Relaxed point defects in Sr2LaGa11O20 (Cm)

Each is one defect in a periodic cell, named by the atoms that it adds and removes. Nearby atoms may have rearranged, and its site needn't be the most stable one. Unless it was free, the lattice is the bulk crystal's, which may come from another functional.

O in place of one Sr atom (Ga22La2O41Sr3, charge +2), loosely relaxed in r2SCAN+rVV10:
68
Lattice="6.0159 5.812 4.8536 -6.0159 5.812 -4.8536 -3.1554 0 9.6464" pbc="T T T"
O -1.73 8.625 -1.366
O -4.374 5.86 -1.242
O -1.689 5.772 -0.732
Ga -0.925 4.183 -0.238
Ga -0.933 7.358 -0.244
Sr -3.733 5.686 1.132
O 1.577 1.768 1.311
O -5.675 7.339 1.396
O 1.561 9.87 1.36
O -1.285 4.074 1.575
O -1.199 7.542 1.574
Ga -1.953 2.443 2.204
Ga -1.882 9.179 2.186
Ga 0.897 1.59 2.98
La -0.165 5.764 3.024
Ga 0.917 10.1 3.036
Ga -6.301 7.38 3.138
Ga -6.347 4.302 3.244
O -3.385 2.988 3.292
O -3.324 8.678 3.27
O -0.857 1.65 3.398
O -0.84 10.009 3.41
O -2.891 5.802 3.495
Ga 2.908 4.12 3.887
Ga 2.887 7.55 3.92
O -5.85 5.843 4.002
O 1.47 2.984 4.086
O 1.901 5.833 4.258
O 1.6 8.864 4.297
Ga -2.792 7.375 4.431
Ga -2.828 4.257 4.492
O -0.95 7.309 4.677
O -0.992 4.312 4.797
Sr -1.706 0.077 5.072
Ga 0.315 3.206 5.504
Ga 0.25 8.431 5.504
O 3.452 4.376 5.682
O 3.437 7.238 5.704
Ga 2.204 5.83 6.215
O -3.323 7.353 6.211
O -3.364 4.281 6.263
O -0.077 10.061 6.3
Sr -5.695 5.807 6.488
O 0.778 4.479 6.767
O 0.727 7.177 6.776
Ga -3.782 8.992 6.872
Ga -3.529 2.555 6.95
La -1.413 5.79 7.314
O -2.062 1.568 7.475
O -2.401 10.139 7.967
O 2.606 5.844 8.099
O -4.765 2.85 8.302
Ga 1.486 4.298 8.586
Ga 1.426 7.356 8.595
O -2.985 11.324 8.572
O -2.295 7.442 9.038
O 0.227 2.927 9.115
O -2.278 4.308 9.14
O 0.162 5.811 9.097
O 0.147 8.718 9.137
Ga -1.152 3.383 10.268
Ga -1.204 8.242 10.317
O 2.074 4.501 10.513
O 1.954 7.17 10.515
Ga 0.611 5.843 10.913
O -0.472 4.467 11.647
O -0.61 7.141 11.693
O 1.782 5.588 13.246

O in place of one Sr atom (Ga22La2O41Sr3, charge +4), loosely relaxed in r2SCAN+rVV10:
68
Lattice="6.0159 5.812 4.8536 -6.0159 5.812 -4.8536 -3.1554 0 9.6464" pbc="T T T"
O -4.353 7.43 -3.445
Ga -4.949 4.277 -1.766
Ga -4.979 7.299 -1.748
O -1.804 8.551 -1.451
O -4.156 5.796 -1.091
Ga -0.99 4.125 -0.279
Ga -0.85 7.427 -0.298
Sr -4.091 5.682 1.346
O 1.7 9.92 1.408
O -1.163 4.012 1.511
O -1.164 7.573 1.494
O 2.514 4.499 2.038
O 2.551 7.126 2.065
Ga -1.855 2.381 2.177
Ga -1.818 9.206 2.152
La -0.101 5.8 2.914
O -3.31 2.942 3.224
Ga -6.406 7.464 3.217
O -0.765 1.528 3.346
Ga -6.502 4.255 3.303
O -3.268 8.757 3.253
O -0.731 10.055 3.333
O -2.941 5.844 3.465
Ga 2.885 4.085 3.928
O -6.004 5.859 3.929
Ga 2.861 7.515 3.944
O 1.559 2.832 4.287
O 1.853 5.806 4.287
Ga -2.787 4.268 4.381
Ga -2.752 7.415 4.38
O 1.612 8.849 4.389
O -0.907 7.335 4.548
O -0.944 4.262 4.564
Ga 0.228 3.206 5.505
Ga 0.221 8.402 5.523
O 3.453 4.412 5.689
O 3.458 7.191 5.696
O -3.331 4.359 6.143
Ga 2.152 5.817 6.214
O -3.214 7.397 6.178
O -0.112 1.556 6.278
Sr -5.552 5.795 6.428
O -0.249 9.986 6.35
Ga -3.726 2.706 6.826
O 0.654 4.449 6.809
O 0.663 7.153 6.802
Ga -3.778 8.983 6.854
La -1.498 5.876 7.348
O -2.192 2.476 8.068
O 2.543 5.84 8.084
O -2.554 10.124 8.062
O -4.928 2.955 8.206
Ga 1.444 4.299 8.586
O -4.092 5.752 8.607
Ga 1.428 7.377 8.586
O -2.236 3.677 8.94
O -2.198 7.673 8.991
O 0.342 2.852 9.244
O 0.103 5.828 9.156
O 0.276 8.796 9.217
Sr 4.263 5.79 9.837
Ga -1.011 3.216 10.449
Ga -1.116 8.291 10.364
O 2.012 4.507 10.524
O 2.057 7.142 10.556
Ga 0.618 5.831 10.968
O 1.571 5.558 13.053
O 2.851 5.537 13.314

O in place of one Sr atom (Ga22La2O41Sr3, charge -2), loosely relaxed in r2SCAN+rVV10:
68
Lattice="6.0159 5.812 4.8536 -6.0159 5.812 -4.8536 -3.1554 0 9.6464" pbc="T T T"
O -4.551 5.807 -1.119
O -1.877 5.82 -0.634
Ga -1.067 4.238 -0.339
Ga -1.061 7.397 -0.333
O 1.126 1.796 1.247
Sr -3.774 5.825 1.16
O 1.115 9.821 1.248
O -5.849 4.216 1.346
O -5.863 7.409 1.344
O -1.283 4.035 1.494
O -1.288 7.589 1.5
O 2.319 4.461 1.975
O 2.322 7.162 1.974
Ga -1.931 2.477 2.247
Ga -1.939 9.147 2.251
La -0.115 5.812 2.859
Ga 0.976 1.592 3.053
Ga -6.367 4.174 3.101
Ga -6.377 7.456 3.101
Ga 0.97 10.024 3.055
O -3.386 3 3.329
O -2.595 5.809 3.301
O -3.394 8.618 3.328
O -0.83 1.628 3.417
O -0.835 9.976 3.432
O -5.462 5.818 3.569
Ga 2.988 4.278 3.841
Ga 2.99 7.346 3.84
O 1.71 2.862 4.227
O 1.698 8.745 4.22
O 1.727 5.809 4.389
O -0.9 4.274 4.519
Ga -2.843 4.363 4.474
Ga -2.858 7.253 4.478
O -0.91 7.33 4.544
O -4.622 5.825 4.818
Sr 5.918 5.81 4.893
Ga 0.326 3.276 5.42
Ga 0.319 8.346 5.422
O 3.532 4.44 5.743
O 3.535 7.183 5.74
O -2.894 4.115 6.312
Ga 2.191 5.813 6.267
O -2.907 7.509 6.317
O 0.75 4.44 6.81
O 0.755 7.187 6.814
Ga -3.425 2.492 7.006
Ga -3.422 9.138 7.006
La -1.431 5.816 7.381
O -2.166 1.452 7.881
O -2.156 10.181 7.869
O 2.598 5.809 8.142
O -4.768 2.828 8.249
O -4.754 8.814 8.263
Ga 1.426 4.281 8.679
Ga 1.431 7.343 8.682
O -2.395 4.307 9.073
O -2.389 7.323 9.076
O 0.104 2.921 9.152
O 0.17 5.814 9.185
O 0.111 8.71 9.154
Sr 4.313 5.81 9.954
Ga -1.336 3.36 10.25
Ga -1.328 8.267 10.253
O 1.987 4.447 10.538
O 1.992 7.176 10.54
Ga 0.577 5.812 11.072
O 0.977 5.813 12.94

O in place of one Sr atom (Ga22La2O41Sr3, charge -4), loosely relaxed in r2SCAN+rVV10:
68
Lattice="6.0159 5.812 4.8536 -6.0159 5.812 -4.8536 -3.1554 0 9.6464" pbc="T T T"
O -4.538 5.81 -1.115
Ga -1.152 4.2 -0.35
O -1.966 5.814 -0.429
Ga -1.151 7.428 -0.349
O 1.15 1.791 1.296
Sr -4.01 5.814 1.276
O 1.146 9.83 1.293
O -1.191 3.878 1.456
O -1.19 7.747 1.457
O 2.248 4.454 1.938
O 2.25 7.171 1.938
Ga -1.987 2.444 2.269
Ga -1.989 9.18 2.268
La -0.097 5.811 2.641
Ga 0.96 1.605 3.099
O -2.566 5.812 3.133
Ga 0.958 10.017 3.097
Ga -6.46 4.299 3.15
Ga -6.461 7.324 3.154
O -0.863 1.554 3.386
O -3.383 3.015 3.384
O -3.384 8.609 3.384
O -0.864 10.07 3.384
O -5.577 5.811 3.616
Ga 2.915 4.268 3.813
Ga 2.917 7.357 3.813
O 1.673 2.845 4.303
O -0.767 4.283 4.263
O 1.707 5.812 4.333
O -0.767 7.339 4.264
O 1.67 8.775 4.3
Ga -2.659 4.413 4.496
Ga -2.659 7.213 4.495
Sr 5.805 5.813 5.035
Ga 0.15 3.26 5.448
Ga 0.15 8.363 5.447
O -3.246 5.814 5.621
O 3.493 4.442 5.715
O 3.497 7.179 5.717
O 0.014 1.588 6.202
O -2.22 3.547 6.216
Ga 2.112 5.812 6.222
O -2.217 8.081 6.215
O 0.018 10.036 6.2
O 0.712 4.448 6.773
O 0.714 7.176 6.773
Ga -3.37 2.394 7.03
Ga -3.369 9.232 7.027
La -1.517 5.812 7.303
O -2.272 1.395 8.101
O -4.836 2.881 8.117
O 2.54 5.812 8.109
O -4.83 8.751 8.122
O -2.272 10.236 8.093
Ga 1.368 4.26 8.66
Ga 1.37 7.363 8.661
O -2.483 4.339 9.043
O -2.482 7.286 9.043
O 0.019 2.937 9.09
O 0.016 8.683 9.083
O 0.125 5.812 9.163
Sr 4.253 5.812 9.921
Ga -1.414 3.35 10.197
Ga -1.413 8.274 10.197
O 1.921 4.459 10.538
O 1.924 7.164 10.54
Ga 0.531 5.812 11.05
O 0.935 5.813 12.923

O in place of one Sr atom (Ga22La2O41Sr3, charge -1, atomic moments summing to 0.8 μB), loosely relaxed in r2SCAN+rVV10:
68
Lattice="6.0159 5.812 4.8536 -6.0159 5.812 -4.8536 -3.1554 0 9.6464" pbc="T T T"
O -4.542 5.809 -1.075
O -1.86 5.816 -0.737
Ga -1.082 4.236 -0.34
Ga -1.079 7.393 -0.338
Sr -3.668 5.817 1.165
O 1.126 1.805 1.262
O 1.119 9.813 1.26
O -5.817 4.218 1.376
O -5.826 7.407 1.376
O -1.399 4.114 1.495
O -1.401 7.511 1.496
O 2.297 4.473 1.986
O 2.3 7.15 1.985
Ga -1.898 2.467 2.217
Ga -1.901 9.158 2.218
La 0.051 5.816 2.751
Ga 1.01 1.582 3.069
Ga 1.007 10.038 3.068
O -3.333 2.956 3.332
O -3.336 8.667 3.331
O -0.801 1.649 3.412
O -0.804 9.974 3.413
O -2.992 5.812 3.609
Ga 3.018 4.275 3.838
Ga 3.021 7.349 3.836
O -5.967 5.813 3.905
O 1.763 2.845 4.24
O 1.761 8.774 4.236
O -0.779 4.288 4.406
O 1.756 5.813 4.385
O -0.782 7.337 4.415
Ga -2.645 4.234 4.473
Ga -2.648 7.39 4.474
O -5.056 5.813 4.924
Sr 5.936 5.81 4.879
Ga 0.384 3.269 5.412
Ga 0.387 8.355 5.414
O 3.57 4.449 5.718
O 3.575 7.174 5.717
O -2.8 4.072 6.294
Ga 2.214 5.813 6.258
O -2.808 7.549 6.295
O 0.752 4.441 6.8
O 0.755 7.184 6.802
Ga -3.46 2.489 6.977
Ga -3.459 9.137 6.976
La -1.434 5.809 7.446
O -2.214 10.169 7.841
O -2.22 1.461 7.854
Ga -0.447 1.725 7.924
Ga -0.441 9.9 7.923
O 2.603 5.811 8.124
O -4.78 2.852 8.218
O -4.771 8.783 8.227
Ga 1.439 4.285 8.662
Ga 1.443 7.338 8.664
O 0.107 2.934 9.144
O -2.408 4.312 9.118
O -2.405 7.314 9.117
O 0.109 8.69 9.143
O 0.163 5.813 9.178
Sr 4.338 5.811 9.923
Ga -1.321 3.352 10.263
Ga -1.317 8.271 10.264
O 1.972 4.448 10.515
O 1.978 7.172 10.517
Ga 0.589 5.811 11.058
O 0.994 5.812 12.918

O in place of one Sr atom (Ga22La2O41Sr3, charge -3, atomic moments summing to 0.9 μB), loosely relaxed in r2SCAN+rVV10:
68
Lattice="6.0159 5.812 4.8536 -6.0159 5.812 -4.8536 -3.1554 0 9.6464" pbc="T T T"
O -4.61 5.811 -1.08
O -1.976 5.814 -0.603
Ga -1.158 4.227 -0.364
Ga -1.156 7.4 -0.362
O 1.143 1.791 1.277
Sr -3.95 5.815 1.262
O 1.138 9.829 1.275
O -1.319 3.986 1.456
O -1.319 7.639 1.457
O 2.258 4.459 1.949
O 2.26 7.166 1.95
Ga -1.985 2.464 2.24
Ga -1.987 9.161 2.239
La -0.068 5.812 2.669
Ga 0.962 1.603 3.078
Ga -6.435 4.29 3.133
Ga -6.435 7.334 3.135
Ga 0.961 10.019 3.077
O -2.611 5.813 3.236
O -0.859 1.593 3.363
O -3.384 3.013 3.371
O -3.385 8.612 3.371
O -0.86 10.032 3.361
O -5.569 5.811 3.606
Ga 2.938 4.277 3.817
Ga 2.94 7.348 3.817
O 1.709 2.835 4.274
O -0.77 4.279 4.32
O 1.714 5.813 4.34
O -0.77 7.346 4.321
O 1.708 8.786 4.272
Ga -2.653 4.38 4.477
Ga -2.654 7.246 4.477
Sr 5.834 5.811 5.007
Ga 0.265 3.274 5.428
Ga 0.266 8.35 5.429
O 3.505 4.445 5.711
O 3.511 7.175 5.713
O -3.244 5.813 5.758
O 0.011 1.618 6.18
Ga 2.142 5.812 6.232
O 0.015 10.007 6.179
O -2.429 3.68 6.252
O -2.428 7.947 6.252
O 0.738 4.45 6.779
O 0.74 7.174 6.779
Ga -3.432 2.367 7.041
Ga -3.432 9.259 7.04
La -1.488 5.814 7.387
O -2.249 1.402 8.038
O -2.249 10.227 8.032
O 2.558 5.812 8.117
O -4.837 2.862 8.157
O -4.833 8.769 8.161
Ga 1.39 4.264 8.664
Ga 1.391 7.36 8.664
O 0.025 2.946 9.074
O -2.482 4.338 9.096
O -2.482 7.286 9.098
O 0.023 8.674 9.068
O 0.133 5.812 9.169
Sr 4.293 5.811 9.889
Ga -1.382 3.347 10.21
Ga -1.38 8.276 10.21
O 1.919 4.465 10.529
O 1.923 7.157 10.53
Ga 0.53 5.812 11.048
O 0.953 5.812 12.918

O in place of one La atom (Ga22LaO41Sr4, charge +1), loosely relaxed in r2SCAN+rVV10:
68
Lattice="6.0159 5.812 4.8536 -6.0159 5.812 -4.8536 -3.1554 0 9.6464" pbc="T T T"
O -4.364 4.215 -3.498
Ga -4.868 4.212 -1.718
Ga -4.806 7.309 -1.669
O -1.53 5.848 -1.118
O -4.291 5.735 -0.907
Ga -1.193 4.255 -0.413
Ga -1.082 7.429 -0.376
O -1.229 4.094 1.392
O -1.49 7.402 1.426
Sr -3.988 6.063 1.519
O 2.284 7.087 1.893
O 2.282 4.455 2.061
Ga -1.762 2.475 2.159
Ga -1.857 9.077 2.164
La 0.019 5.841 2.797
Ga -6.528 4.247 3.025
O -0.605 1.423 3.083
O -0.677 10.006 3.181
O -3.241 8.593 3.314
O -3.096 2.9 3.37
O -2.907 5.77 3.661
O -5.912 5.851 3.688
Ga 2.993 4.258 3.941
Ga 3.02 7.321 3.889
O 1.707 8.642 4.212
O -0.718 4.157 4.295
O 1.802 2.768 4.404
O 1.776 5.778 4.399
O -0.798 7.411 4.428
Ga -2.537 4.222 4.536
Ga -2.618 7.337 4.555
Sr -1.6 11.575 4.861
Sr 5.912 5.793 5.066
Ga 0.359 3.295 5.473
Ga 0.388 8.325 5.483
O 3.65 4.469 5.744
O 3.638 7.168 5.707
Sr -5.269 5.691 6.131
O -3.441 7.491 6.143
O 0.083 10.023 6.139
O -0.188 1.659 6.15
O -3.244 4.086 6.187
O -7.42 7.356 6.201
Ga 2.214 5.821 6.294
O 0.931 4.404 6.778
O 0.954 7.23 6.803
Ga -3.605 2.456 6.921
Ga -3.568 9.129 6.935
O -2.335 10.18 7.783
Ga -0.672 1.575 7.925
O -4.958 2.966 8.105
O -2.467 1.724 8.156
O 2.477 5.787 8.226
O -4.893 8.763 8.186
Ga 1.505 4.116 8.56
Ga 1.537 7.505 8.572
O -1.65 5.515 8.692
O 0.078 2.897 8.987
O -0.418 5.625 9.057
O -2.428 7.677 9.124
O 0.189 8.801 9.06
O -2.28 4.394 9.315
Ga -1.166 8.374 10.263
Ga -0.971 3.185 10.436
O 1.695 4.423 10.462
O 1.792 7.114 10.462
Ga 0.576 5.794 11.188
O 1.022 5.842 12.989

O in place of one Ga atom (Ga21La2O41Sr4, charge +1), loosely relaxed in r2SCAN+rVV10:
68
Lattice="6.0159 5.812 4.8536 -6.0159 5.812 -4.8536 -3.1554 0 9.6464" pbc="T T T"
Ga -4.898 4.286 -1.727
O -4.116 5.896 -1.276
O -1.44 6.01 -0.723
O -0.763 7.188 -0.298
Ga -0.881 4.15 -0.248
Sr -3.602 6.039 1.207
O 1.362 1.746 1.254
O 1.489 9.983 1.323
O -5.76 7.352 1.38
O -1.333 4.126 1.519
O -1.266 7.421 1.768
O 2.271 4.524 1.919
O 2.226 7.152 1.984
Ga -1.917 2.459 2.237
Ga -1.766 9.18 2.189
La 0.082 5.759 2.898
Ga 1.035 1.643 3.063
Ga -6.437 7.319 3.098
O -3.362 2.954 3.318
O -3.209 8.733 3.306
O -0.688 10.151 3.298
O -0.752 1.73 3.444
O -3.114 5.851 3.605
Ga 3.051 4.24 3.797
Ga 3.023 7.361 3.864
O -6.179 5.742 4.001
O 1.615 3.003 4.183
O 1.761 8.796 4.299
O 1.814 5.828 4.407
Ga -2.647 7.411 4.446
Ga -2.823 4.276 4.479
O -0.802 7.336 4.544
O -0.984 4.374 4.808
Ga 0.319 3.221 5.467
Ga 0.387 8.404 5.485
O 3.666 4.391 5.645
O 3.672 7.16 5.715
O -3.382 4.301 6.24
Ga 2.308 5.772 6.25
O -3.083 7.374 6.247
O -0.015 10.045 6.221
Sr -5.485 6.153 6.362
O 0.811 7.127 6.749
O 0.82 4.408 6.805
Ga -3.552 2.566 6.929
Ga -3.593 9.046 6.952
La -1.289 5.71 7.197
O -2.236 1.525 7.65
O -5.154 8.576 7.805
Ga -0.587 10.017 7.963
O 2.629 5.825 8.115
O -2.416 9.813 8.106
O -4.843 2.978 8.234
Ga 1.397 7.31 8.606
Ga 1.485 4.251 8.651
O -0.1 8.515 8.936
O -2.279 4.182 8.964
O 0.138 5.725 9.12
O 0.25 2.764 9.156
O -2.563 7.054 9.264
Sr 4.295 5.854 9.929
Ga -1.171 3.347 10.201
Ga -1.282 8.342 10.311
O 2.034 4.478 10.501
O 1.833 7.245 10.482
Ga 0.58 5.819 11.022
O 0.993 5.835 12.886
Sr 2.848 5.824 14.474

O in place of one Ga atom (Ga21La2O41Sr4, charge +3), loosely relaxed in r2SCAN+rVV10:
68
Lattice="6.0159 5.812 4.8536 -6.0159 5.812 -4.8536 -3.1554 0 9.6464" pbc="T T T"
Ga -4.851 7.367 -1.58
O -4.085 5.76 -1.159
Ga -1.104 4.105 -0.382
Ga -0.939 7.403 -0.317
O 1.497 9.983 1.33
O -1.36 4.119 1.409
O -5.877 4.268 1.394
Sr -3.944 6.005 1.385
O -1.44 7.474 1.455
O 2.252 4.098 1.89
O 2.281 7.021 1.92
Ga -1.841 2.437 2.095
Ga -1.908 9.126 2.244
O -0.524 1.33 2.732
La -0.138 5.881 2.888
Ga -6.506 4.299 3.143
Ga 1.07 10.021 3.12
O -3.189 2.815 3.303
O -3.383 8.662 3.302
O -0.743 9.963 3.365
O -2.953 5.818 3.573
Ga 2.914 7.279 3.77
O -6.079 5.912 3.927
Ga 3.05 4.194 4.03
O 1.591 8.6 4.176
O -0.816 4.062 4.293
Ga -2.664 4.203 4.364
O 1.713 5.643 4.36
O 1.768 2.767 4.503
Ga -2.778 7.4 4.512
O -0.933 7.301 4.646
Sr -1.74 11.541 5.015
Sr 5.816 5.762 5.061
Ga 0.293 3.3 5.533
Ga 0.306 8.402 5.489
O 3.517 7.179 5.601
O 3.632 4.495 5.794
O -3.147 4.292 6.131
O -0.205 1.653 6.255
Sr -5.379 5.707 6.33
Ga 2.16 5.85 6.254
O -3.225 7.451 6.288
O -7.142 7.661 6.34
Ga -3.679 2.682 6.824
O 0.725 7.187 6.816
O 0.63 4.498 6.851
Ga -3.513 9.156 7.022
La -1.521 5.915 7.473
O -2.308 10.271 7.841
O -5.06 2.979 8.02
Ga -0.511 1.697 8.072
O 2.569 5.804 8.106
O -2.398 2.215 8.237
O -4.869 8.686 8.235
O -4.171 5.753 8.526
Ga 1.432 7.377 8.615
O -2.441 3.63 8.719
Ga 1.397 4.335 8.665
O -2.281 7.578 9.05
O 0.133 5.858 9.205
O 0.26 8.858 9.183
O 0.315 2.836 9.251
Ga -1.164 8.333 10.291
O 1.959 4.465 10.52
O 2.087 7.16 10.514
O -1.105 3.132 10.642
Ga 0.708 5.865 11.023
O 0.918 5.699 12.894

O in place of one Ga atom (Ga21La2O41Sr4, charge -1), loosely relaxed in r2SCAN+rVV10:
68
Lattice="6.0159 5.812 4.8536 -6.0159 5.812 -4.8536 -3.1554 0 9.6464" pbc="T T T"
Ga -4.951 4.228 -1.637
O -1.66 2.8 -1.308
O -4.24 5.832 -1.106
O -1.46 5.872 -0.948
Ga -1.018 4.231 -0.304
Ga -1.131 7.638 -0.281
O -1.656 9.681 0.39
O -5.837 4.279 1.329
Sr -3.723 5.788 1.29
O 1.358 1.676 1.4
O -5.79 7.377 1.367
O 1.518 10.009 1.44
O -1.397 4.057 1.502
O -1.454 7.322 1.564
O 2.345 4.479 1.94
O 2.346 7.174 1.975
Ga -1.784 9.131 2.128
Ga -1.869 2.479 2.358
La 0.133 5.758 2.788
Ga -6.461 4.184 3.076
Ga -6.428 7.368 3.095
Ga 1.036 1.604 3.217
O -3.295 8.791 3.189
O -3.387 3.009 3.274
O -0.761 10.062 3.329
O -0.763 1.611 3.493
O -3.233 5.851 3.671
Ga 3.073 4.26 3.812
Ga 2.974 7.237 3.845
O -6.216 5.776 3.973
O 1.706 2.952 4.324
O 1.851 5.741 4.272
Ga -2.65 7.444 4.336
O -0.802 7.391 4.356
O 1.76 8.698 4.361
Ga -2.796 4.284 4.498
O -0.934 4.25 4.468
Sr -9.037 5.737 4.698
Ga 0.305 3.315 5.514
Ga 0.32 8.331 5.498
O 3.705 6.966 5.925
O -3.097 7.406 6.124
O -3.289 4.246 6.276
Sr -5.509 6.039 6.355
O 2.713 5.972 6.553
Ga -3.554 9.06 6.843
Ga -3.561 2.522 6.965
O 0.31 4.341 7.014
O 0.197 7.419 7.054
La -1.593 5.862 7.545
O -2.274 10.02 7.713
O -2.228 1.587 7.765
O -5.033 8.47 7.809
O 2.673 6.055 7.977
Ga 1.299 4.209 8.601
Ga 1.296 7.442 8.62
O -2.342 4.205 9.182
O 0.2 5.827 9.18
O -2.434 7.532 9.205
O 0.229 2.701 9.28
O 0.197 8.896 9.284
Sr 4.299 5.799 10.019
Ga -1.229 3.263 10.295
Ga -1.247 8.382 10.319
O 2.032 4.468 10.37
O 2.006 7.191 10.445
Ga 0.63 5.822 11.032
O 1.086 5.798 12.879

O in place of one Ga atom (Ga21La2O41Sr4, charge -3), loosely relaxed in r2SCAN+rVV10:
68
Lattice="6.0159 5.812 4.8536 -6.0159 5.812 -4.8536 -3.1554 0 9.6464" pbc="T T T"
Ga -4.981 7.362 -1.769
O -4.303 5.752 -1.225
O -1.591 8.896 -1.183
O -1.577 5.799 -1.024
Ga -1.038 4.243 -0.399
Sr -0.03 11.551 -0.021
O -1.289 8.279 0.162
Sr -3.064 6.411 0.825
O 1.54 1.638 1.317
O -5.862 4.197 1.331
O 1.435 9.89 1.253
O -1.423 4.106 1.43
O 2.237 7.1 1.828
O 2.38 4.352 2.027
Ga -1.792 9.095 2.015
Ga -1.917 2.47 2.158
O -1.203 7.338 2.244
La 0.133 5.711 2.67
Ga 1 9.982 3.046
Ga -6.377 4.259 3.097
Ga -6.526 7.357 3.097
O -0.76 1.491 3.172
O -3.298 8.696 3.205
O -0.796 10.048 3.243
O -3.232 2.839 3.4
O -3.195 5.78 3.545
Ga 2.956 7.35 3.757
Ga 2.973 4.317 3.911
O -6.071 5.84 3.967
O 1.535 8.577 4.12
O 1.723 2.793 4.326
O -0.846 4.21 4.368
Ga -2.698 4.27 4.406
O 1.711 5.799 4.379
Ga -2.763 7.36 4.378
O -1.044 7.187 5.049
Sr -1.698 11.495 5.059
Ga 0.304 3.284 5.463
Ga 0.32 8.324 5.505
O 3.514 7.234 5.641
O 3.477 4.563 5.757
O -3.493 7.328 6.119
O -0.147 1.638 6.156
O -3.103 4.172 6.222
Ga 2.181 5.854 6.295
Sr -5.48 5.73 6.384
O 0.711 4.485 6.786
O 0.846 7.196 6.87
Ga -3.513 2.496 6.963
Ga -3.318 8.864 7.194
La -1.495 5.869 7.383
O -2.19 10.263 7.684
O -2.338 1.716 8.113
O -4.931 2.944 8.093
O 2.592 5.781 8.172
O -2.104 7.713 8.495
Ga 1.473 4.237 8.672
Ga 1.45 7.333 8.72
O 0.118 2.91 9.021
O 0.176 5.808 9.197
O 0.285 8.844 9.213
O -2.355 4.372 9.281
Ga -1.315 8.258 10.074
Ga -1.225 3.285 10.226
O 1.954 4.27 10.596
O 2.052 7.082 10.555
Ga 0.663 5.69 11.055
O 0.963 5.874 12.92

O in place of one Ga atom (Ga21La2O41Sr4, charge +2, atomic moments summing to 0.9 μB), loosely relaxed in r2SCAN+rVV10:
68
Lattice="6.0159 5.812 4.8536 -6.0159 5.812 -4.8536 -3.1554 0 9.6464" pbc="T T T"
O -3.991 7.7 -3.216
Ga -4.912 4.212 -1.726
Ga -4.86 7.367 -1.565
O -4.075 5.759 -1.14
Ga -1.084 4.101 -0.389
Ga -0.916 7.406 -0.325
O 1.494 9.981 1.327
O -1.328 4.093 1.406
O -5.876 4.261 1.384
Sr -3.967 6.067 1.379
O -1.383 7.469 1.453
O 2.279 7.033 1.925
Ga -1.826 2.423 2.115
O 2.113 4.203 2.074
Ga -1.858 9.135 2.22
O -0.567 1.315 2.851
La -0.08 5.836 2.86
Ga -6.514 4.286 3.13
O -3.192 2.81 3.302
O -3.322 8.665 3.259
O -0.708 9.948 3.376
O -2.965 5.818 3.553
Ga 2.93 7.273 3.778
O -6.125 5.896 3.922
Ga 3.037 4.181 3.992
O 1.613 8.599 4.187
O -0.821 4.065 4.294
Ga -2.671 4.209 4.351
O 1.728 5.658 4.378
Ga -2.749 7.408 4.476
O 1.781 2.733 4.56
O -0.909 7.265 4.64
Sr 5.833 5.766 5.037
Ga 0.283 3.287 5.536
Ga 0.308 8.393 5.477
O 3.545 7.173 5.611
O 3.663 4.489 5.762
O -3.181 4.302 6.106
O -0.235 1.643 6.249
Sr -5.375 5.835 6.307
Ga 2.171 5.839 6.253
O -3.206 7.453 6.257
Ga -3.7 2.69 6.809
O 0.626 4.507 6.828
O 0.731 7.189 6.815
Ga -3.526 9.151 6.995
La -1.51 5.895 7.459
O -2.316 10.245 7.836
O -5.063 2.978 8.026
Ga -0.517 1.707 8.082
O 2.557 5.782 8.102
O -2.412 2.219 8.21
O -4.859 8.674 8.225
O -4.178 5.756 8.524
Ga 1.429 7.357 8.616
O -2.441 3.649 8.667
Ga 1.377 4.281 8.654
O -2.26 7.566 9.04
O 0.334 2.813 9.202
O 0.116 5.85 9.199
O 0.259 8.85 9.168
Sr 4.27 5.727 9.85
Ga -1.154 8.335 10.286
O 1.962 4.469 10.506
O 2.062 7.154 10.511
O -1.246 3.212 10.776
Ga 0.674 5.829 11.022
O 0.936 5.715 12.893

O in place of one Ga atom (Ga21La2O41Sr4, charge -2, atomic moments summing to 0.9 μB), loosely relaxed in r2SCAN+rVV10:
68
Lattice="6.0159 5.812 4.8536 -6.0159 5.812 -4.8536 -3.1554 0 9.6464" pbc="T T T"
Ga -4.995 7.401 -1.612
O -4.25 5.809 -1.098
O -1.412 5.813 -0.859
Ga -1.116 4.032 -0.25
Ga -1.117 7.598 -0.247
O -1.642 1.889 0.427
O -1.627 9.739 0.407
Sr -3.647 5.817 1.26
O -5.805 4.27 1.372
O -5.805 7.347 1.367
O 1.441 10.002 1.444
O 1.433 1.629 1.451
O -1.419 4.249 1.611
O -1.441 7.39 1.608
O 2.292 4.477 1.992
O 2.298 7.155 1.99
Ga -1.837 9.211 2.145
Ga -1.813 2.442 2.157
La 0.181 5.826 2.831
Ga -6.48 4.234 3.088
Ga -6.474 7.4 3.086
O -3.325 2.877 3.202
O -3.332 8.746 3.205
Ga 1.018 10.031 3.232
O -0.8 1.574 3.422
O -0.803 10.056 3.411
O -3.256 5.813 3.647
Ga 3.083 4.305 3.867
Ga 3.084 7.322 3.872
O -6.309 5.815 3.997
Ga -2.686 7.399 4.35
O 1.724 2.929 4.366
Ga -2.688 4.229 4.352
O -0.841 4.248 4.407
O 1.956 5.811 4.397
O -0.841 7.378 4.412
O 1.717 8.692 4.357
Sr -9.051 5.814 4.688
Ga 0.305 3.299 5.527
Ga 0.309 8.323 5.53
O -3.15 4.255 6.138
O -3.147 7.372 6.138
Sr -5.526 5.828 6.45
Ga -3.584 2.592 6.861
Ga -3.586 9.032 6.865
O 3.139 5.738 6.96
O 0.199 4.258 7.063
O 0.223 7.339 7.05
O -2.273 1.597 7.644
La -1.658 5.813 7.584
O -2.279 10.032 7.65
O -5.033 3.147 7.877
O -5.04 8.467 7.87
O 2.449 5.793 8.112
Ga 1.253 4.167 8.632
Ga 1.257 7.453 8.623
O -2.417 4.065 9.195
O 0.12 5.812 9.204
O -2.419 7.556 9.197
O 0.191 2.681 9.304
O 0.187 8.934 9.288
Sr 4.253 5.81 10.102
Ga -1.25 8.388 10.344
Ga -1.251 3.24 10.35
O 1.957 4.44 10.415
O 1.963 7.184 10.406
Ga 0.586 5.815 11.035
O 1.106 5.818 12.836
